Relaxed crystal structures

PbSbF7 (P-1), relaxed in r2SCAN+rVV10:
{"group": "P-1", "cell": {"a": 4.682, "b": 7.351, "c": 7.562, "alpha": 106.58, "beta": 102.34, "gamma": 90.37}, "sites": [["Pb", "2i", 0.1667, 0.3529, 0.295], ["Sb", "2i", 0.352, 0.1832, 0.7824], ["F", "2i", 0.0491, 0.0551, 0.8398], ["F", "2i", 0.1124, 0.1857, 0.5455], ["F", "2i", 0.2093, 0.4188, 0.8987], ["F", "2i", 0.2809, 0.5641, 0.5916], ["F", "2i", 0.3458, 0.6858, 0.2743], ["F", "2i", 0.4125, 0.8016, 0.976], ["F", "2i", 0.4839, 0.9458, 0.6688]]}

PbF2 (Pnma), relaxed in r2SCAN+rVV10:
{"group": "Pnma", "cell": {"a": 6.353, "b": 3.859, "c": 7.615}, "sites": [["Pb", "4c", 0.2546, 0.25, 0.1082], ["F", "4c", 0.8596, 0.25, 0.0625], ["F", "4c", 0.4689, 0.25, 0.8429]]}

PbZrF6 (Cmme), relaxed in r2SCAN+rVV10:
{"group": "Cmme", "cell": {"a": 7.499, "b": 11.299, "c": 5.223}, "sites": [["Pb", "4g", 0, 0.25, 0.4613], ["Zr", "4a", 0.25, 0, 0], ["F", "8m", 0, 0.066, 0.1715], ["F", "16o", 0.1866, 0.1299, 0.7453]]}

PbThF6 (P321), relaxed in r2SCAN+rVV10:
{"group": "P321", "cell": {"a": 7.224, "c": 7.513}, "sites": [["Th", "3e", 0.6521, 0, 0], ["Pb", "3f", 0.3338, 0, 0.5], ["F", "6g", 0.4013, 0.0822, 0.8531], ["F", "6g", 0.6604, 0.9461, 0.7091], ["F", "2d", "1/3", "2/3", 0.9135], ["F", "2d", "1/3", "2/3", 0.4525], ["F", "1a", 0, 0, 0], ["F", "1b", 0, 0, 0.5]]}

PbThF6 (P321), relaxed in r2SCAN:
{"group": "P321", "cell": {"a": 7.261, "c": 7.58}, "sites": [["Th", "3e", 0.6513, 0, 0], ["Pb", "3f", 0.3323, 0, 0.5], ["F", "6g", 0.4052, 0.0855, 0.8542], ["F", "6g", 0.6635, 0.945, 0.712], ["F", "2d", "1/3", "2/3", 0.9127], ["F", "2d", "1/3", "2/3", 0.4583], ["F", "1a", 0, 0, 0], ["F", "1b", 0, 0, 0.5]]}

PbThF6 (C2), relaxed in r2SCAN+rVV10:
{"group": "C2", "cell": {"a": 12.527, "b": 7.193, "c": 7.34, "beta": 90.8}, "sites": [["Pb", "2a", 0, 0.66, 0], ["Th", "4c", 0.3252, 0.6719, 0.0019], ["Th", "2b", 0, 0.3454, 0.5], ["Pb", "4c", 0.1643, 0.8206, 0.5025], ["F", "4c", 0.0374, 0.3347, 0.8334], ["F", "4c", 0.1707, 0.7649, 0.8365], ["F", "4c", 0.8065, 0.8815, 0.8461], ["F", "4c", 0.9757, 0.634, 0.6661], ["F", "4c", 0.8617, 0.2065, 0.6884], ["F", "4c", 0.1764, 0.1231, 0.6895], ["F", "4c", 0.3289, 0.9919, 0.9217], ["F", "4c", 0.3377, 0.9778, 0.4396], ["F", "2a", 0, 0.0195, 0], ["F", "2b", 0, 0.0178, 0.5]]}

Pb4Y3F17 (R-3), relaxed in r2SCAN+rVV10:
{"group": "R-3", "cell": {"a": 10.728, "c": 19.793}, "sites": [["Pb", "6c", 0, 0, 0.2379], ["Pb", "18f", 0.5229, 0.8933, 0.0837], ["Y", "18f", 0.2462, 0.0537, 0.0844], ["F", "18f", 0.1309, 0.169, 0.118], ["F", "18f", 0.2087, 0.9019, -0.0003], ["F", "18f", 0.4729, 0.0973, 0.0503], ["F", "18f", 0.4144, 0.274, 0.1301], ["F", "18f", 0.2991, 0.8838, 0.1251], ["F", "6c", 0, 0, 0.3623], ["F", "3a", 0, 0, 0], ["F", "3b", 0, 0, 0.5]]}

Cs2PbF6 (P-3m1), relaxed in r2SCAN+rVV10:
{"group": "P-3m1", "cell": {"a": 6.36, "c": 4.912}, "sites": [["Pb", "1a", 0, 0, 0], ["Cs", "2d", "1/3", "2/3", 0.7072], ["F", "6i", 0.1585, 0.8415, 0.2292]]}

PbF4 (I4/mmm), relaxed in r2SCAN+rVV10:
{"group": "I4/mmm", "cell": {"a": 4.276, "c": 7.72}, "sites": [["Pb", "2a", 0, 0, 0], ["F", "4c", 0, 0.5, 0], ["F", "4e", 0, 0, 0.2554]]}

PbThF6 (Pc), relaxed in r2SCAN+rVV10:
{"group": "Pn", "cell": {"a": 12.49, "b": 7.191, "c": 7.314, "beta": 89.72}, "sites": [["Pb", "2a", 0, 0.414, 0], ["Pb", "2a", 0.6644, 0.4094, -0.0014], ["Pb", "2a", 0.1607, 0.921, -0.0038], ["Th", "2a", 0.5024, 0.904, 0.011], ["Th", "2a", 0.3183, 0.4279, -0.0028], ["Th", "2a", 0.8245, 0.9101, 0.0111], ["F", "2a", 0.0192, 0.1126, 0.828], ["F", "2a", 0.1695, 0.5424, 0.8354], ["F", "2a", 0.8074, 0.6417, 0.8232], ["F", "2a", 0.5287, 0.6275, 0.8387], ["F", "2a", 0.6604, -0.0046, 0.8416], ["F", "2a", 0.3054, 0.1205, 0.8347], ["F", "2a", 0.9696, 0.0376, 0.1918], ["F", "2a", 0.8519, 0.5812, 0.1802], ["F", "2a", 0.2011, 0.622, 0.169], ["F", "2a", 0.4541, 0.589, 0.1596], ["F", "2a", 0.3535, 0.0291, 0.1828], ["F", "2a", 0.6598, 0.0928, 0.1579], ["F", "2a", 0.3407, 0.7517, 0.9182], ["F", "2a", 0.8306, 0.2258, 0.9765], ["F", "2a", 0.6642, 0.7452, 0.0878], ["F", "2a", 0.1708, 0.2587, 0.0653], ["F", "2a", -0.0148, 0.7645, -0.0482], ["F", "2a", 0.4833, 0.2405, -0.0181]]}

PbThF6 (Pmc21), relaxed in r2SCAN+rVV10:
{"group": "Pmc2_1", "cell": {"a": 4.084, "b": 7.333, "c": 7.296}, "sites": [["Th", "2a", 0, 0.3378, 0.25], ["Pb", "2b", 0.5, 0.8421, 0.2349], ["F", "2a", 0, 0.0284, 0.2814], ["F", "2b", 0.5, 0.5008, 0.2076], ["F", "2a", 0, 0.3189, 0.5742], ["F", "2a", 0, 0.3731, 0.9261], ["F", "2b", 0.5, 0.1749, 0.0724], ["F", "2b", 0.5, 0.2243, 0.3986]]}

PbThF6 (Pmn21), relaxed in r2SCAN+rVV10:
{"group": "Pmn2_1", "cell": {"a": 7.319, "b": 7.03, "c": 4.509}, "sites": [["Th", "2a", 0, 0.1144, 0.059], ["Pb", "2a", 0, 0.6135, 0.4335], ["F", "2a", 0, 0.2349, 0.5689], ["F", "2a", 0, 0.7978, 0.9172], ["F", "4b", 0.1919, 0.9302, 0.3798], ["F", "4b", 0.1763, 0.3896, 0.0929]]}
